Relaxed structures: Pna21 MgSiN2(100) on P63mc GaN(10-10)

1 cell of MgSiN2(100) on 2 of GaN(10-10), with [001] along [0001]; the film is strained by +4.2% and −1.2% in the plane and −0.1% along its normal. The learned potential PET-MAD placed the film on the substrate, for up to three pairs of terminations. DFT then relaxed up to 6 Å on each side of the interface, with the rest of the substrate held and the rest of the film rigid, and the same atoms of each slab alone.

The interface (28 Ga, 14 Mg, 56 N and 14 Si atoms), relaxed in r2SCAN+rVV10:
112
Lattice="0 5.1828 0 -6.3647 0 0 0 0 50.4" pbc="T T F"
N -3.182 3.224 7.245
N 0.001 3.224 7.245
Ga -3.184 5.015 7.509
Ga -0.001 5.015 7.509
Ga -4.772 2.605 8.05
Ga -1.59 2.605 8.05
N -4.774 0.658 8.124
N -1.592 0.658 8.124
N -4.773 3.223 9.97
N -1.59 3.223 9.97
Ga -4.774 5.163 10.024
Ga -1.592 5.163 10.024
N -3.184 0.646 10.888
N -0.002 0.646 10.888
Ga -6.364 2.606 10.878
Ga -3.181 2.606 10.878
Ga -3.182 0 12.727
Ga 0 0 12.727
N -3.182 3.23 12.727
N 0 3.23 12.727
N -4.774 0.639 13.645
N -1.591 0.639 13.645
Ga -4.774 2.591 13.645
Ga -1.591 2.591 13.645
Ga -4.774 0 15.483
Ga -1.591 0 15.483
N -4.774 3.23 15.483
N -1.591 3.23 15.483
N -3.182 0.639 16.401
N 0 0.639 16.401
Ga -3.182 2.591 16.401
Ga 0 2.591 16.401
Ga -3.182 0 18.239
Ga 0 0 18.239
N -3.182 3.23 18.239
N 0 3.23 18.239
N -4.774 0.639 19.157
N -1.591 0.639 19.157
Ga -4.774 2.591 19.157
Ga -1.591 2.591 19.157
Ga -1.59 0.004 21.003
N -4.768 3.231 20.982
N -1.598 3.231 20.998
Ga -4.772 5.177 20.98
N -6.342 0.64 21.903
N -3.202 0.639 21.902
Ga -6.357 2.589 21.887
Ga -3.191 2.59 21.917
Ga -3.167 0.005 23.738
Ga -0.006 0.005 23.744
N -6.346 3.238 23.702
N -3.206 3.234 23.766
N -1.592 0.658 24.541
Ga -1.571 2.573 24.624
Ga -4.803 2.635 24.674
N -4.74 0.632 24.792
N -1.48 3.133 26.448
Mg -1.61 0.038 26.457
Si -4.84 0.076 26.49
N -4.998 3.451 26.504
N -6.201 0.881 27.183
Si -0.06 2.635 27.264
N -3.428 0.513 27.43
Mg -3.219 2.667 27.356
N -0.16 3.132 28.95
Si -3.206 0.062 29.125
Mg -0.004 0.095 29.077
N -3.008 3.492 29.257
N -1.804 0.905 29.745
Si -1.595 2.663 29.87
Mg -4.785 2.682 29.986
N -4.595 0.542 30.086
N -1.413 3.129 31.557
Mg -1.614 0.107 31.675
Si -4.786 0.07 31.763
N -4.98 3.497 31.877
N -6.189 0.903 32.39
Si -0.011 2.66 32.505
Mg -3.184 2.696 32.589
N -3.38 0.543 32.707
N -0.199 3.135 34.186
Mg 0 0.102 34.305
Si -3.194 0.069 34.388
N -3.006 3.493 34.503
N -1.795 0.904 35.016
Si -1.603 2.66 35.131
Mg -4.797 2.699 35.219
N -4.594 0.539 35.336
N -1.413 3.129 36.812
Mg -1.614 0.107 36.93
Si -4.786 0.07 37.018
N -4.98 3.497 37.132
N -6.189 0.903 37.645
Mg -3.184 2.696 37.843
Si -0.011 2.66 37.76
N -3.38 0.543 37.962
N -0.205 3.132 39.453
Si -3.206 0.085 39.648
Mg -0.016 0.106 39.574
N -2.999 3.505 39.744
N -1.802 0.911 40.269
Si -1.63 2.648 40.36
Mg -4.75 2.684 40.397
N -4.622 0.521 40.558
N -1.449 3.163 42.086
Si -4.702 0.132 42.322
Mg -1.641 0.11 42.281
N -4.961 3.514 42.409
Si -6.321 2.561 42.617
N -6.194 0.931 42.79
Mg -3.229 2.581 43.106
N -3.342 0.586 43.165

The strained slab of Pna21 MgSiN2(100) alone (14 Mg, 28 N and 14 Si atoms), relaxed in r2SCAN+rVV10:
56
Lattice="0 5.1828 0 -6.3647 0 0 0 0 30.24" pbc="T T F"
N -1.456 3.191 6.719
Mg -1.575 0.002 6.769
N -4.966 3.527 7.091
Si -4.843 5.157 7.262
N -6.205 0.927 7.464
Mg -3.158 2.709 7.596
Si -0.092 2.725 7.557
N -3.352 0.581 7.799
N -0.173 3.107 9.319
Si -3.169 0.057 9.519
Mg -0.049 0.084 9.475
N -2.993 3.499 9.61
N -1.797 0.907 10.134
Si -1.59 2.669 10.228
Mg -4.779 2.697 10.305
N -4.594 0.536 10.427
N -1.411 3.127 11.916
Mg -1.612 0.105 12.034
Si -4.784 0.068 12.122
N -4.977 3.495 12.236
N -6.187 0.9 12.749
Mg -3.181 2.693 12.948
Si -0.009 2.658 12.865
N -3.378 0.541 13.066
N -0.197 3.133 14.545
Mg -6.362 0.1 14.664
Si -3.191 0.067 14.747
N -3.004 3.491 14.862
N -1.793 0.902 15.375
Si -1.601 2.658 15.49
Mg -4.795 2.697 15.578
N -4.592 0.536 15.696
N -1.411 3.127 17.171
Mg -1.612 0.105 17.289
Si -4.784 0.068 17.377
N -4.977 3.495 17.491
N -6.187 0.9 18.004
Si -0.009 2.658 18.119
Mg -3.181 2.693 18.203
N -3.378 0.541 18.321
N -0.203 3.13 19.813
Mg -0.014 0.104 19.933
Si -3.203 0.083 20.007
N -2.997 3.502 20.103
N -1.8 0.909 20.628
Si -1.628 2.646 20.719
Mg -4.747 2.682 20.756
N -4.62 0.519 20.918
N -1.446 3.16 22.445
Mg -1.638 0.108 22.64
Si -4.7 0.13 22.681
N -4.959 3.511 22.768
Si -6.318 2.558 22.976
N -6.192 0.929 23.149
N -3.339 0.584 23.524
Mg -3.227 2.579 23.465
